Relaxed structures: amorphous SiO2/HfO2 with an oxide layer of 50% Sc and 50% Yb

Each slab has the added oxide between SiO2 below and HfO2 above. Learned potentials melted, quenched and relaxed it. DFT then relaxed only its middle, for up to 12 steps.

A slab (Hf24O108Sc4Si24Yb4), relaxed in r2SCAN:
164
Lattice="10.5 0 0 0 10.5 0 0 0 29" pbc="T T F"
O 5.556 5.339 5.43
O 2.915 6.08 5.457
O 3.831 10.454 5.47
O 4.749 7.971 5.551
O 6.627 9.704 5.574
O 1.243 9.675 5.705
Si 4.431 6.442 5.936
O 7.293 3.114 5.982
O 9.223 9.119 5.973
Si 5.069 9.499 6.01
O 1.045 4.351 6.091
O 0.517 7.113 6.089
Si 2.395 0.167 6.268
O 1.891 1.73 6.323
Si 1.555 5.878 6.347
O 9.864 2.401 6.394
Si 6.113 4.17 6.429
Si 0.204 8.68 6.481
Si 7.862 9.688 6.65
Si 0.844 2.901 6.827
O 4.822 3.277 6.901
Si 8.362 2.306 6.96
O 8.015 0.734 7.139
O 4.457 6.346 7.55
O 5.171 9.845 7.609
O 6.718 4.893 7.768
O 2.683 10.059 7.755
O 1.917 5.953 7.928
O 7.599 8.615 7.865
O 0.293 8.938 8.088
O 8.348 3.036 8.431
O 0.941 3.118 8.441
Si 4.509 2.993 8.481
Si 3.371 5.82 8.613
Si 4.021 10.445 8.59
O 3.85 1.557 8.68
Si 7.117 3.914 9.011
O 3.652 4.265 9.03
O 5.881 2.946 9.339
Si 7.851 8.805 9.477
Si 0.327 8.47 9.628
O 0.405 6.84 9.714
O 9.692 1.622 9.932
Si 0.436 2.726 9.962
O 3.341 6.603 10.013
O 4.085 9.657 9.96
O 7.532 10.327 10.028
O 7.231 7.424 10.093
O 9.324 8.751 10.102
O 7.446 4.834 10.308
O 0.015 4.224 10.522
O 1.264 9.35 10.584
Si 8.547 0.872 10.829
Si 0.195 5.778 10.91
O 1.459 1.991 10.975
Si 7.711 6.226 11.067
O 7.454 1.965 11.37
Si 4.12 9.239 11.498
O 9.269 6.263 11.634
Si 3.005 6.461 11.616
O 5.623 8.73 11.781
Sc 1.067 0.275 11.918
O 1.44 6.029 11.902
O 9.451 0.286 12.087
O 3.202 8.028 12.07
O 3.874 0.125 12.311
O 3.905 5.36 12.325
O 6.981 6.572 12.513
Si 7.264 2.693 12.794
O 8.15 4.035 12.921
Si 6.216 7.948 13.028
O 5.798 2.886 13.486
Sc 3.888 3.79 13.548
O 7.414 8.867 13.677
O 2.015 10.292 13.831
Si 3.593 0.359 13.929
O 7.972 1.7 13.91
Yb 8.877 6.988 13.985
O 10.1 8.629 13.961
Sc 8.938 10.301 14.112
O 3.336 1.902 14.335
O 0.441 2.645 14.266
O 5.34 7.663 14.337
Hf 9.325 3.623 14.532
O 4.995 10.452 14.743
O 9.805 5.428 14.878
O 3.336 4.432 15.199
Yb 1.186 8.892 15.376
Yb 6.353 1.764 15.457
O 10.21 0.226 15.661
O 2.208 7.191 15.709
Hf 6.263 8.862 15.673
Yb 1.507 1.724 15.776
O 7.555 10.479 15.912
O 7.856 7.582 15.991
O 8.13 3.17 16.105
O 2.588 10.313 16.291
Hf 2.924 5.679 16.646
O 5.271 1.664 17.325
O 5.166 9.097 17.349
O 4.782 5.655 17.367
O 10.368 8.77 17.395
Hf 9.143 0.136 17.458
O 10.381 1.949 17.466
O 1.645 4.546 17.624
Hf 3.728 0.307 17.796
O 2.55 1.95 17.818
O 9.451 5.409 17.806
Hf 8.795 7.309 17.799
Hf 8.899 3.466 17.959
O 7.91 9.212 18.346
O 7.949 1.551 18.39
O 2.005 7.096 18.639
O 7.156 3.927 18.781
O 7.132 6.869 18.761
Hf 5.688 5.41 19.02
Sc 0.727 5.486 19.03
Hf 1.046 1.725 19.107
Hf 6.133 2.103 19.087
Hf 1.044 8.691 19.119
Hf 6.103 8.696 19.116
O 2.296 10.317 19.15
O 10.229 0.142 19.401
O 5.149 0.151 19.518
O 10.304 3.474 19.561
O 4.82 3.592 19.616
O 10.027 7.284 19.581
O 4.844 7.204 19.658
O 0.869 1.876 21.21
O 6.119 1.877 21.208
O 0.87 5.377 21.212
O 6.12 5.378 21.21
O 0.873 8.871 21.215
O 6.121 8.874 21.211
O 3.593 1.885 21.404
O 8.842 1.875 21.402
O 3.591 5.387 21.406
O 8.843 5.38 21.406
O 3.593 8.882 21.405
O 8.844 8.876 21.405
Hf 4.708 0.132 21.692
Hf 9.958 0.127 21.693
Hf 4.707 3.635 21.692
Hf 9.958 3.628 21.693
Hf 4.71 7.133 21.694
Hf 9.962 7.128 21.698
Hf 2.122 1.883 22.794
Hf 7.37 1.876 22.793
Hf 2.122 5.383 22.798
Hf 7.373 5.377 22.795
Hf 2.125 8.881 22.799
Hf 7.373 8.876 22.795
O 0.827 0.133 23.168
O 3.268 0.134 23.217
O 6.075 0.131 23.167
O 8.518 0.126 23.217
O 0.826 3.633 23.168
O 3.269 3.634 23.218
O 6.076 3.631 23.166
O 8.518 3.625 23.216
O 0.831 7.127 23.173
O 3.274 7.135 23.225
O 6.081 7.128 23.168
O 8.522 7.128 23.223

A slab (Hf24O108Sc4Si24Yb4), relaxed in r2SCAN:
164
Lattice="10.5 0 0 0 10.5 0 0 0 29" pbc="T T F"
O 7.792 6.409 5.321
O 9.318 0.576 5.434
O 5.131 6.697 5.429
O 4.4 3.028 5.511
O 6.5 4.325 5.474
O 0.735 9.336 5.458
O 9.634 3.344 5.605
O 1.735 3.892 5.696
O 2.828 7.731 5.718
O 7.236 1.981 5.76
O 10.344 5.91 5.812
Si 6.416 5.857 5.896
Si 8.843 1.992 6.095
Si 5.953 2.95 6.076
O 9.013 8.357 6.074
Si 0.259 4.372 6.215
Si 9.833 9.723 6.171
Si 9.035 6.769 6.276
Si 2.049 9.017 6.316
Si 3.193 3.701 6.424
O 2.794 10.474 6.423
Si 3.943 6.858 6.531
O 3.531 5.275 6.905
O 3.059 2.506 7.546
O 6.294 5.914 7.525
O 9.304 1.963 7.664
O 5.747 2.725 7.665
Si 2.815 0.906 7.776
O 0.318 4.396 7.843
O 8.743 6.346 7.849
O 4.352 7.884 7.768
O 1.593 8.544 7.798
O 9.842 10.011 7.771
Si 10.226 0.905 8.498
O 1.346 0.961 8.467
Si 7.461 5.685 8.627
O 3.918 0.04 8.661
O 7.516 4.09 8.944
Si 4.339 8.983 8.955
Si 6.155 3.158 9.157
O 1.302 6.395 9.231
Si 0.908 4.829 9.292
Si 1.643 7.951 9.317
O 2.271 4.074 9.656
O 5.797 8.909 9.659
O 4.898 3.85 9.867
O 7.159 6.625 9.917
O 3.149 8.369 9.943
O 9.743 1.066 10.002
O 6.576 1.92 10.116
O 0.566 8.579 10.304
O 8.496 8.873 10.447
O 10.271 4.526 10.454
Si 7.042 8.165 10.468
Si 3.539 4.282 10.69
O 3.781 5.81 11.077
Si 9.86 8.695 11.367
Si 9.624 0.97 11.593
Si 7.058 2.171 11.646
O 7.994 3.526 11.604
Si 9.582 3.873 11.764
O 3.165 3.406 11.984
Yb 4.39 7.475 12.013
O 6.49 8.185 11.972
O 8.075 0.976 12.085
O 10.235 10.101 12.134
O 10.244 2.375 12.179
O 9.623 7.542 12.447
O 5.907 2.204 12.741
O 9.739 4.635 13.166
O 2.81 7.974 13.182
Sc 2.425 3.669 13.767
O 5.393 6.625 13.759
O 1.651 5.633 13.901
Sc 10.117 6.479 14.043
Yb 7.193 8.08 14.033
Si 2.271 7.072 14.369
O 3.432 2.074 14.606
Hf 5.376 2.704 14.557
Yb 9.324 2.884 14.65
O 4.28 4.451 14.717
O 0.957 2.689 14.85
O 7.107 3.723 14.912
O 8.724 9.262 14.867
O 8.355 6.481 14.993
O 5.756 9.189 15.01
Si 4.764 5.984 15.1
O 1.025 7.737 15.165
O 3.409 6.824 15.538
O 8.803 1.428 16.13
Hf 2.087 1.551 16.09
O 5.646 1.553 16.221
O 0.709 0.027 16.295
O 9.37 4.097 16.327
Hf 7.635 5.162 16.306
O 5.77 5.978 16.343
O 3.289 10.405 16.25
Hf 9.216 10.006 16.508
Hf 5.256 10.018 16.606
Yb 1.878 8.856 16.874
O 3.296 2.805 17.333
O 10.287 8.365 17.517
O 7.268 9.616 17.536
O 0.668 2.433 17.687
Sc 8.965 2.684 17.749
O 7.001 3.571 17.713
O 4.107 8.633 17.887
Hf 5.202 2.553 18.046
O 8.333 5.916 18.177
Hf 1.912 4.07 18.337
O 0.708 5.607 18.427
O 3.417 5.307 18.461
O 5.165 0.653 18.647
O 9.189 0.543 18.827
Hf 9.865 6.952 18.766
O 2.034 0.181 18.966
Hf 4.217 6.873 19.212
Hf 0.529 1.35 19.409
O 5.873 6.015 19.475
Hf 7.542 9.835 19.46
Sc 7.203 4.634 19.568
Hf 3.792 9.895 19.566
O 9.162 3.11 19.75
O 5.682 3.176 19.849
O 2.594 8.215 19.831
O 8.87 8.426 19.838
O 1.909 2.907 19.884
O 5.663 8.839 19.912
O 0.406 6.807 21.45
O 3.906 6.808 21.45
O 0.406 1.555 21.458
O 3.903 1.556 21.458
O 7.404 1.557 21.459
O 7.407 6.808 21.451
O 0.406 4.082 21.648
O 3.903 4.082 21.645
O 7.404 4.084 21.647
O 0.405 9.334 21.647
O 3.911 9.335 21.647
O 7.409 9.336 21.644
Hf 2.154 2.965 21.94
Hf 5.653 2.968 21.937
Hf 9.154 2.967 21.939
Hf 2.158 8.219 21.93
Hf 5.659 8.219 21.931
Hf 9.156 8.219 21.933
Hf 0.406 0.302 23.041
Hf 3.908 0.302 23.041
Hf 7.407 0.303 23.041
Hf 0.407 5.555 23.035
Hf 3.905 5.555 23.033
Hf 7.406 5.555 23.035
O 2.153 1.595 23.416
O 5.651 1.6 23.413
O 9.158 1.598 23.413
O 2.154 6.848 23.403
O 9.158 6.848 23.407
O 5.656 6.85 23.405
O 2.156 4.405 23.465
O 5.653 4.41 23.459
O 9.155 4.407 23.462
O 2.159 9.653 23.46
O 5.661 9.656 23.462
O 9.154 9.654 23.465

A slab (Hf24O108Sc4Si24Yb4), relaxed in r2SCAN:
164
Lattice="10.5 0 0 0 10.5 0 0 0 29" pbc="T T F"
O 3.676 7.601 5.278
O 3.082 10.198 5.412
O 5.307 5.463 5.493
O 2.122 2.226 5.574
O 2.661 4.949 5.568
O 0.123 4.007 5.77
O 5.762 9.239 5.785
Si 3.829 6.07 5.875
O 0.396 0.261 6.003
O 7.866 4.524 6.027
O 7.292 7.121 6.018
Si 4.127 9.036 5.957
O 8.884 2.026 6.128
Si 1.704 3.715 6.131
O 8.358 9.813 6.082
Si 1.979 0.696 6.15
Si 6.698 5.622 6.374
Si 9.169 3.607 6.452
Si 7.172 8.71 6.451
Si 9.377 0.523 6.58
O 3.804 6.419 7.458
O 4.008 9.13 7.574
O 2.336 0.606 7.745
O 1.901 3.538 7.734
O 6.119 5.39 7.926
O 9.402 3.874 8.037
O 7.287 8.563 8.085
O 9.405 0.626 8.207
O 8.967 6.445 8.321
Si 4.685 5.792 8.649
Si 3.455 10.267 8.569
Si 9.754 5.168 8.942
O 0.86 5.498 8.994
Si 8.414 7.812 8.995
O 4.608 0.813 9.092
Si 2.012 4.339 9.114
O 3.598 4.683 9.254
O 9.46 8.952 9.42
Si 8.944 10.479 9.574
O 7.318 0.146 9.758
O 2.735 9.582 9.848
O 4.913 6.656 10.027
Si 5.769 0.376 10.189
O 1.318 3.506 10.311
O 9.144 4.875 10.42
O 8.005 7.211 10.453
O 9.741 0.625 10.805
O 5.068 9.589 10.859
Si 8.078 5.779 11.236
Si 3.503 9.238 11.242
O 6.567 5.206 11.261
O 5.981 1.452 11.448
Si 5.424 6.364 11.589
O 3.162 2.693 11.722
Si 1.687 3.283 11.863
O 3.178 7.843 11.938
O 6.205 7.721 12.078
Si 9.955 1.023 12.337
O 0.547 2.188 12.505
O 3.071 10.241 12.482
Si 6.893 1.16 12.81
O 8.533 5.816 12.791
O 8.462 1.518 12.857
Yb 4.012 1.523 13.033
O 1.521 4.418 12.984
O 4.735 5.878 12.98
O 8.564 8.52 13.105
Si 6.939 8.53 13.235
O 6.559 10.127 13.177
O 10.429 10.291 13.295
Yb 2.399 8.559 13.797
O 6.045 2.054 13.863
Si 9.665 9.095 14.151
Si 8.406 5.374 14.341
O 2.806 2.29 14.519
O 6.435 7.907 14.632
O 0.396 8.092 14.563
Sc 1.009 3.457 14.651
O 6.901 4.813 14.707
O 9.678 4.48 14.768
Hf 5.084 6.249 14.926
O 3.413 7.301 15.178
O 8.574 6.643 15.365
O 8.863 9.702 15.441
O 3.258 9.828 15.416
Hf 6.099 3.108 15.597
O 0.669 1.49 15.713
O 4.521 4.53 15.844
Hf 2.675 1.128 16.112
Yb 0.082 6.321 16.125
Sc 9.322 1.11 16.314
O 7.776 2.416 16.304
O 1.342 4.53 16.378
O 4.629 1.947 16.476
Sc 7.691 7.993 16.623
O 5.441 7.303 16.786
Hf 3.792 8.413 16.951
O 9.612 7.742 17.43
O 2.008 7.49 17.473
O 2.387 2.431 17.725
Hf 4.113 3.644 17.704
O 6.131 3.904 17.665
O 9.593 5.116 17.772
O 2.518 10.277 17.844
O 9.774 2.635 17.936
O 9.515 0.058 17.981
O 5.695 9.734 17.958
Hf 8.019 3.762 18.248
Yb 0.588 9.08 18.176
Hf 0.875 3.898 18.266
O 2.948 4.904 18.712
O 7.436 7.388 18.699
O 4.039 7.681 19.149
Hf 5.953 0.902 19.346
O 7.687 2.033 19.312
O 4.404 2.278 19.283
Sc 9.327 6.479 19.347
Hf 2.594 1.095 19.43
Hf 2.272 6.682 19.44
Hf 5.954 8.377 19.422
Hf 9.733 1.303 19.498
O 0.953 2.388 19.743
O 0.584 7.681 19.719
O 0.685 5.153 19.843
O 7.958 4.853 19.87
O 0.768 10.402 19.914
O 7.29 9.95 19.966
O 4.262 10.31 19.996
O 2.441 0.973 21.525
O 5.941 0.976 21.52
O 9.432 0.975 21.522
O 2.443 6.224 21.53
O 5.946 6.227 21.532
O 9.435 6.226 21.534
O 2.446 3.696 21.719
O 5.942 3.699 21.724
O 9.441 3.699 21.721
O 2.444 8.945 21.721
O 5.947 8.945 21.724
O 9.443 8.945 21.721
Hf 0.694 4.812 22.011
Hf 4.194 4.812 22.012
Hf 7.692 4.815 22.015
Hf 0.693 10.06 22.007
Hf 4.196 10.059 22.005
Hf 7.694 10.061 22.005
Hf 2.443 2.223 23.108
Hf 5.942 2.221 23.108
Hf 9.44 2.224 23.108
Hf 2.445 7.475 23.113
Hf 5.946 7.474 23.118
Hf 9.443 7.476 23.117
O 0.686 0.928 23.478
O 4.196 0.925 23.478
O 7.689 0.928 23.48
O 0.695 3.368 23.531
O 4.191 3.368 23.538
O 7.692 3.37 23.538
O 0.695 6.178 23.485
O 4.194 6.178 23.487
O 7.691 6.178 23.495
O 0.694 8.621 23.536
O 4.195 8.62 23.536
O 7.697 8.623 23.54

A slab (Hf24O108Sc4Si24Yb4), relaxed in r2SCAN:
164
Lattice="10.5 0 0 0 10.5 0 0 0 29" pbc="T T F"
O 2.317 4.683 5.401
O 4.77 3.497 5.594
O 10.159 4.002 5.563
O 4.715 6.122 5.671
O 7.372 3.883 5.953
Si 3.841 4.795 5.993
O 1.594 2.268 6.174
Si 1.159 3.825 6.189
O 6.919 7.622 6.205
O 6.469 1.469 6.426
O 2.811 0.039 6.547
Si 6.066 3.047 6.477
Si 8.874 3.632 6.515
O 8.157 9.908 6.547
Si 5.41 7.195 6.681
O 4.389 8.449 6.749
O 8.982 2.022 6.808
O 9.612 7.793 6.961
Si 7.846 0.887 7.104
Si 8.081 8.376 7.089
Si 2.26 1.358 7.323
Si 3.17 9.232 7.44
O 3.602 4.779 7.592
O 1.856 8.238 7.607
O 1.033 4.197 7.776
O 8.996 4.578 7.837
O 5.712 3.369 8.049
O 3.384 2.216 8.135
Si 0.318 7.854 8.082
O 5.585 6.609 8.196
O 1.217 0.791 8.426
Si 4.162 3.597 8.534
O 7.567 8.204 8.648
O 7.768 0.681 8.689
Si 10.361 4.846 8.69
O 3.718 9.927 8.816
O 0.245 6.421 8.856
O 10.392 9.069 9.058
Si 6.598 7.102 9.371
Si 0.516 10.499 9.632
O 4.091 3.742 10.101
Si 8.196 0.316 10.226
O 10.305 4.293 10.219
O 7.59 6.178 10.205
O 9.787 0.818 10.302
Si 3.328 9.861 10.398
O 5.741 7.757 10.665
O 1.793 10.406 10.691
O 3.209 8.316 10.838
O 8.277 9.353 10.871
O 7.035 1.086 11.102
O 4.52 0.057 11.243
O 3.869 5.949 11.384
Si 4.27 4.42 11.52
Si 4.379 7.476 11.572
Si 9.896 4.861 11.682
Sc 8.036 7.574 11.664
O 9.828 6.497 11.816
Si 5.867 0.495 12.07
O 5.772 4.281 12.145
O 8.499 4.208 12.195
O 3.385 3.604 12.597
O 0.575 4.585 12.825
Si 7.153 4.832 12.872
O 6.537 9.71 12.912
O 7.177 6.409 13.055
O 4.444 7.793 13.136
O 5.439 1.513 13.198
O 1.536 8.616 13.511
Yb 0.435 6.78 13.625
Sc 1.766 3.139 13.661
O 0.18 1.718 13.787
O 8.8 8.62 13.885
Si 7.676 9.836 14.039
O 8.275 0.827 14.107
Yb 4.989 3.186 14.159
Hf 1.208 10.408 14.212
O 2.674 1.249 14.281
O 6.947 4.11 14.338
Si 9.502 1.496 14.933
Yb 3.464 8.066 14.9
O 9.508 6.208 15.104
O 2.004 6.392 15.088
O 2.933 3.932 15.185
O 7.221 9.453 15.575
O 9.161 2.816 15.72
O 10.254 0.217 15.76
Sc 8.286 4.619 15.845
Hf 8.366 7.711 15.802
O 2.088 9.614 15.804
O 4.682 9.639 15.895
Si 2.832 5.326 15.995
Sc 3.553 0.786 16.091
O 5.033 2.287 16.07
O 7.01 6.342 16.108
O 4.236 6.117 16.307
O 9.839 8.033 17.253
Hf 6.041 9.799 17.344
O 1.95 0.985 17.444
O 1.981 5.059 17.402
O 9.462 5.024 17.546
Hf 0.901 9.801 17.54
O 7.277 1.024 17.613
O 6.868 4.332 17.645
O 1.841 7.93 17.704
O 7.299 8.141 17.7
Hf 5.854 2.527 17.848
Hf 5.856 6.475 17.842
Hf 0.362 6.388 17.982
O 4.739 0.674 18.109
O 4.851 8.317 18.25
O 4.192 3.176 18.735
O 9.714 10.041 18.882
O 4.224 6.058 19.079
Yb 3.009 1.284 19.212
O 9.408 2.832 19.179
Hf 2.867 4.531 19.238
Hf 8.345 4.516 19.171
Hf 3.135 7.876 19.213
Hf 8.548 8.305 19.25
Hf 8.441 1.156 19.266
O 9.6 6.561 19.506
O 2.036 9.733 19.502
O 6.995 6.292 19.564
O 6.932 2.742 19.706
O 1.715 6.312 19.685
O 7.17 9.825 19.709
O 1.768 2.946 19.765
O 2.964 1.087 21.322
O 8.215 1.08 21.33
O 2.962 4.588 21.326
O 8.213 4.585 21.33
O 2.957 8.095 21.324
O 8.209 8.084 21.328
O 0.438 1.087 21.517
O 5.689 1.086 21.523
O 0.436 4.588 21.518
O 5.689 4.587 21.524
O 0.433 8.089 21.518
O 5.684 8.087 21.521
Hf 1.554 2.837 21.807
Hf 6.804 2.836 21.816
Hf 1.551 6.34 21.809
Hf 6.801 6.338 21.814
Hf 1.553 9.838 21.806
Hf 6.802 9.836 21.814
Hf 4.217 1.085 22.908
Hf 9.472 1.083 22.91
Hf 4.217 4.586 22.91
Hf 9.469 4.585 22.911
Hf 4.214 8.088 22.909
Hf 9.467 8.086 22.91
O 0.118 2.835 23.331
O 2.925 2.839 23.279
O 5.366 2.836 23.336
O 8.178 2.838 23.285
O 0.116 6.337 23.333
O 2.922 6.342 23.28
O 5.362 6.337 23.337
O 8.175 6.338 23.284
O 0.117 9.837 23.333
O 2.924 9.843 23.28
O 5.365 9.834 23.336
O 8.175 9.835 23.287

A slab (Hf24O108Sc4Si24Yb4), relaxed in r2SCAN:
164
Lattice="10.5 0 0 0 10.5 0 0 0 29" pbc="T T F"
O 1.498 8.148 5.231
O 9.318 9.075 5.332
O 4.139 8.991 5.36
O 6.758 9.815 5.6
O 3.448 6.298 5.65
Si 2.994 7.885 5.833
Si 0.307 8.926 6.022
O 0.81 10.486 6.125
Si 5.265 9.789 6.286
Si 8.231 9.89 6.258
O 5.073 0.924 6.461
O 8.931 0.849 6.65
O 4.364 3.748 6.691
O 0.397 2.699 6.903
Si 3.603 5.219 6.911
Si 0.012 1.104 7.013
Si 4.455 2.186 7.298
O 2.082 4.79 7.342
O 2.825 8.132 7.441
O 10.45 8.149 7.44
O 2.952 1.601 7.496
O 5.263 8.869 7.664
O 8.076 9.159 7.691
Si 1.056 3.74 8.011
O 4.382 6.175 8.019
O 8.307 6.559 8.111
Si 4.171 7.804 8.3
Si 9.045 8.014 8.269
O 0.596 0.721 8.511
O 5.297 2.321 8.697
Si 2.056 1.378 8.829
O 6.665 4.502 8.812
O 10.365 4.466 8.818
O 1.8 2.929 9.239
Si 7.51 5.783 9.311
Si 5.775 3.489 9.718
O 9.252 8.381 9.807
O 2.676 0.354 9.889
O 4.33 8.149 9.872
O 6.473 6.754 10.021
O 4.388 4.129 10.322
Si 10.16 5.059 10.327
O 8.569 5.288 10.444
O 0.4 6.5 10.493
Si 5.521 7.695 10.918
Si 10.302 7.929 10.931
O 1.065 8.889 11.049
O 6.632 3.062 11.06
Si 1.967 10.246 11.231
O 6.657 8.773 11.505
O 0.228 4.274 11.626
O 0.84 0.854 11.7
Si 3.798 3.733 11.779
O 8.828 10.355 11.805
O 3.471 2.221 12.051
O 4.779 6.984 12.114
O 2.731 4.84 12.337
O 9.305 7.912 12.278
Si 8.038 9.036 12.311
O 3.114 9.901 12.253
Si 10.07 0.481 12.647
Si 6.479 3.143 12.706
O 5.087 4.079 12.835
Si 1.163 4.718 12.885
Sc 4.253 0.707 13.153
O 6.241 1.651 13.296
O 9.574 1.747 13.472
O 0.856 6.077 13.744
O 7.506 3.832 13.768
Yb 4.657 5.927 13.808
O 0.23 10.02 13.836
O 7.657 9.31 13.891
O 1.133 3.578 14.022
O 5.002 9.366 14.013
O 6.517 7.011 14.293
Yb 0.555 8.055 14.55
Si 6.338 8.601 14.553
O 3.079 0.722 14.809
Sc 7.961 2.015 14.774
Yb 0.966 1.61 14.851
O 3.083 5.537 15.482
Yb 7.781 5.615 15.678
Sc 3.901 9.704 15.733
Sc 1.091 4.688 15.806
O 5.606 5.148 15.774
O 9.415 7.559 15.772
O 2.326 8.444 15.878
O 9.573 4.512 16.047
O 9.586 1.813 16.074
O 5.977 8.784 16.132
O 6.627 2.027 16.277
O 1.862 2.822 16.331
Si 4.256 5.41 16.58
O 4.285 6.778 17.527
Hf 9.498 3.062 17.611
O 0.767 6.808 17.624
O 7.556 6.778 17.563
O 7.59 4.212 17.718
Hf 9.432 7.982 17.697
O 4.038 4.306 17.768
O 0.595 9.335 17.849
O 4.104 9.372 17.839
O 4.168 1.762 17.908
O 0.815 4.273 17.933
Hf 6.145 2.652 18.036
Hf 2.3 8.105 17.975
O 7.799 9.274 17.975
Hf 6.034 8.15 18.073
Hf 2.361 2.781 18.277
O 0.425 1.818 18.49
O 8.122 1.833 18.558
Hf 4.188 0.287 19.349
Hf 7.676 5.463 19.312
O 9.389 6.746 19.347
Hf 0.772 0.118 19.424
Hf 7.659 0.137 19.433
Hf 0.64 5.598 19.373
O 5.944 1.286 19.54
Hf 4.214 5.526 19.472
O 2.507 6.653 19.452
O 5.925 6.665 19.52
O 2.483 1.296 19.686
O 5.92 4.132 19.785
O 9.418 4.236 19.782
O 2.398 9.306 19.768
O 5.928 9.337 19.787
O 2.52 4.131 19.877
O 9.473 9.741 19.912
O 0.701 0.078 21.497
O 4.186 0.071 21.491
O 7.706 0.073 21.496
O 0.703 5.327 21.491
O 4.203 5.324 21.495
O 7.684 5.326 21.496
O 0.697 2.804 21.694
O 4.195 2.794 21.678
O 7.691 2.8 21.684
O 4.199 8.047 21.686
O 0.701 8.05 21.684
O 7.703 8.05 21.694
Hf 2.449 3.918 21.975
Hf 5.941 3.92 21.979
Hf 9.444 3.915 21.977
Hf 2.45 9.168 21.977
Hf 5.949 9.162 21.975
Hf 9.453 9.169 21.983
Hf 0.697 1.332 23.08
Hf 4.193 1.331 23.072
Hf 7.694 1.334 23.075
Hf 0.701 6.584 23.074
Hf 4.198 6.58 23.079
Hf 7.698 6.58 23.081
O 5.944 0.04 23.439
O 2.451 5.29 23.446
O 9.446 5.29 23.443
O 2.445 0.04 23.452
O 9.451 0.041 23.454
O 2.451 2.482 23.503
O 5.941 2.48 23.503
O 9.44 2.481 23.502
O 5.944 5.288 23.457
O 2.448 7.732 23.505
O 5.948 7.73 23.506
O 9.453 7.73 23.506

A slab (Hf24O108Sc4Si24Yb4), relaxed in r2SCAN:
164
Lattice="10.5 0 0 0 10.5 0 0 0 29" pbc="T T F"
O 9.98 6.447 5.229
O 8.835 9.25 5.25
O 1.002 4.284 5.575
O 8.344 1.584 5.657
Si 9.176 7.733 5.868
O 4.013 0.08 6.031
O 3.7 4.014 5.993
O 8.813 4.104 5.971
O 5.351 8.254 6.024
O 2.123 1.965 6.096
Si 10.143 5.045 6.07
O 7.734 7.048 6.06
Si 8.335 0.041 6.179
O 6.27 3.27 6.241
Si 2.203 3.553 6.401
Si 7.845 2.907 6.492
O 1.362 9.98 6.455
O 6.756 10.362 6.518
O 5.545 5.747 6.611
Si 5.262 9.753 6.647
Si 2.582 0.539 6.683
Si 6.294 7.138 6.741
Si 5.084 4.227 6.809
O 10.095 8.07 7.164
O 9.394 0.018 7.434
Si 0.196 9.522 7.52
O 10.331 5.324 7.672
O 1.98 3.914 7.989
O 7.871 2.614 8.107
O 4.989 9.603 8.234
O 2.798 0.661 8.283
O 6.611 7.559 8.288
O 4.756 4.007 8.379
Si 0.583 4.335 8.719
O 10.26 2.956 8.892
O 0.914 9.46 8.969
Si 5.738 8.543 9.194
Si 8.736 2.993 9.427
Si 1.949 0.083 9.561
O 8.488 4.563 9.879
O 4.523 7.735 9.888
Si 4.695 3.969 9.986
O 0.858 5.049 10.133
O 6.64 9.312 10.295
O 1.285 1.212 10.445
O 2.94 9.763 10.549
O 6.182 3.915 10.559
O 3.882 5.218 10.578
O 8.608 2.135 10.83
O 4.047 2.661 10.81
Si 3.636 8.438 11.042
Si 7.396 4.87 11.069
O 6.931 6.363 11.303
O 2.652 7.305 11.636
O 5.955 0.93 11.67
Si 0.55 5.015 11.721
Si 6.179 9.84 11.753
Yb 1.902 2.317 12.018
Si 3.326 5.833 11.971
Si 4.806 1.957 12.134
O 10.464 3.495 12.083
O 4.822 8.912 12.11
Si 8.931 2.828 12.308
O 7.981 4.14 12.415
O 2.091 4.788 12.367
O 10.257 6.165 12.397
O 3.573 1.174 12.804
Sc 6.155 7.174 12.898
O 7.119 9.387 12.965
O 4.391 6.155 13.114
O 5.338 3.081 13.175
O 8.93 1.946 13.658
O 1.174 1.528 13.768
O 7.523 6.695 14.122
Yb 9.766 6.747 14.364
Sc 7.422 0.075 14.67
Sc 2.811 0.711 14.77
Si 5.215 2.797 14.811
O 3.708 9.393 14.903
O 5.78 1.276 14.979
O 3.525 2.759 15.028
O 1.063 7.809 15.111
Hf 10.423 1.855 15.343
O 8.963 8.552 15.303
Sc 3.034 7.443 15.359
O 1.088 3.508 15.648
O 5.704 3.987 15.741
O 3.09 5.363 15.666
O 1.106 0.297 15.869
O 8.948 0.503 15.93
O 6.539 9.298 15.918
Si 2.615 3.835 15.969
O 5.296 6.946 16.019
Hf 7.326 7.355 15.997
O 9.002 5.989 16.151
Hf 0.047 9.146 16.349
Hf 4.687 9.656 16.679
O 3.623 0.793 17.049
Hf 4.838 5.261 17.083
O 3.234 8.319 17.157
O 10.059 2.254 17.439
O 3.263 3.642 17.461
O 7.02 2.062 17.717
O 0.224 7.693 17.758
O 7.278 6.818 17.92
Hf 8.511 0.825 17.961
Yb 9.471 5.931 18.204
O 10.18 10.088 18.193
O 3.538 6.098 18.405
O 7.477 9.735 18.51
O 5.568 4.484 18.764
O 4.723 9.649 18.762
O 0.82 4.677 18.882
Hf 3.482 0.816 19.053
O 8.639 4.183 19.134
Hf 3.473 7.97 19.197
Hf 10.385 3.007 19.252
Hf 6.848 3.153 19.3
Yb 2.884 4.377 19.439
Hf 7.049 8.121 19.406
O 2.16 9.742 19.392
Hf 0.372 8.73 19.467
O 1.86 2.117 19.72
O 8.754 1.714 19.835
O 5.082 1.857 19.845
O 1.711 7.229 19.939
O 5.27 7.316 19.927
O 8.93 7.436 19.858
O 3.49 3.206 21.48
O 6.994 3.211 21.482
O 10.491 3.208 21.476
O 3.505 8.46 21.487
O 7 8.462 21.492
O 10.496 8.457 21.489
O 3.496 0.684 21.677
O 6.996 0.687 21.683
O 10.496 0.683 21.671
O 3.496 5.937 21.674
O 6.996 5.938 21.682
O 10.496 5.936 21.675
Hf 1.745 1.802 21.961
Hf 5.245 1.802 21.968
Hf 8.747 1.802 21.964
Hf 1.747 7.053 21.969
Hf 5.247 7.054 21.974
Hf 8.748 7.056 21.974
Hf 3.492 4.467 23.061
Hf 6.994 4.467 23.066
Hf 10.494 4.466 23.059
Hf 3.497 9.718 23.069
Hf 6.998 9.72 23.073
Hf 10.498 9.72 23.067
O 1.743 3.177 23.43
O 5.243 3.177 23.435
O 8.745 3.178 23.433
O 1.749 8.428 23.438
O 5.248 8.43 23.443
O 8.748 8.429 23.446
O 1.744 0.37 23.492
O 5.244 0.37 23.497
O 8.751 0.371 23.494
O 1.745 5.616 23.49
O 5.242 5.616 23.497
O 8.747 5.617 23.494
